Relaxed crystal structures

LiCuTa2O6 (R3), relaxed in HSE06:
{"group": "R3", "cell": {"a": 5.192, "c": 13.894}, "sites": [["Li", "3a", 0, 0, 0], ["Cu", "3a", 0, 0, 0.4605], ["Ta", "3a", 0, 0, 0.2164], ["Ta", "3a", 0, 0, 0.7114], ["O", "9b", 0.0458, 0.3353, 0.2888], ["O", "9b", 0.657, 0.9356, 0.7856]]}

LiPb3BiO5 (Cm), relaxed in HSE06:
{"group": "Cm", "cell": {"a": 17.585, "b": 4.329, "c": 5.714, "beta": 85.43}, "sites": [["Li", "2a", 0, 0.5, 0.97], ["Bi", "2a", 0.0858, 0, 0.211], ["Pb", "2a", 0.1909, 0.5, 0.8138], ["Pb", "2a", 0.3043, 0, 0.1803], ["Pb", "2a", 0.4041, 0.5, 0.7512], ["O", "2a", 0.0086, 0, -0.0398], ["O", "2a", 0.0969, 0.5, 0.109], ["O", "2a", 0.1887, 0, -0.0086], ["O", "2a", 0.2964, 0.5, 0.0049], ["O", "2a", 0.3972, 0, 0.907]]}

LiPb3BiO5 (Cm), relaxed in HSE06:
{"group": "Cm", "cell": {"a": 7.215, "b": 9.325, "c": 6.23, "beta": 103.39}, "sites": [["Li", "2a", 0.43, 0, 0.75], ["Bi", "2a", 0.1147, 0, 0.2095], ["Pb", "2a", 0.5934, 0, 0.2448], ["Pb", "4b", 0.2559, 0.2699, 0.84], ["O", "2a", 0.3064, 0, -0.0016], ["O", "2a", 0.6928, 0, -0.1008], ["O", "4b", 0.058, 0.2324, 0.0694], ["O", "2a", 0.3606, 0, 0.4532]]}

Li2ZrMoO6 (R3), relaxed in HSE06:
{"group": "R3", "cell": {"a": 5.167, "c": 13.872}, "sites": [["Li", "3a", 0, 0, 0.008], ["Li", "3a", 0, 0, 0.4875], ["Mo", "3a", 0, 0, 0.2129], ["Zr", "3a", 0, 0, 0.7173], ["O", "9b", 0.0399, 0.3237, 0.2751], ["O", "9b", 0.6356, 0.9491, 0.7812]]}

LiZr3O5N (P3m1), relaxed in HSE06:
{"group": "P3m1", "cell": {"a": 3.415, "c": 11.262}, "sites": [["Li", "1a", 0, 0, 0.49], ["Zr", "1a", 0, 0, -0.0382], ["Zr", "1c", "2/3", "1/3", 0.2398], ["Zr", "1b", "1/3", "2/3", 0.6857], ["O", "1a", 0, 0, 0.1809], ["O", "1a", 0, 0, 0.7691], ["O", "1c", "2/3", "1/3", 0.0464], ["O", "1b", "1/3", "2/3", 0.9018], ["O", "1b", "1/3", "2/3", 0.3321], ["N", "1c", "2/3", "1/3", 0.5928]]}

LiZr3PO5 (P3m1), relaxed in HSE06:
{"group": "P3m1", "cell": {"a": 3.554, "c": 11.631}, "sites": [["Li", "1a", 0, 0, 0.456], ["Zr", "1a", 0, 0, -0.0479], ["Zr", "1c", "2/3", "1/3", 0.2036], ["Zr", "1b", "1/3", "2/3", 0.6981], ["O", "1a", 0, 0, 0.1452], ["O", "1a", 0, 0, 0.7661], ["O", "1c", "2/3", "1/3", 0.0221], ["O", "1b", "1/3", "2/3", 0.8939], ["O", "1b", "1/3", "2/3", 0.2802], ["P", "1c", "2/3", "1/3", 0.5602]]}
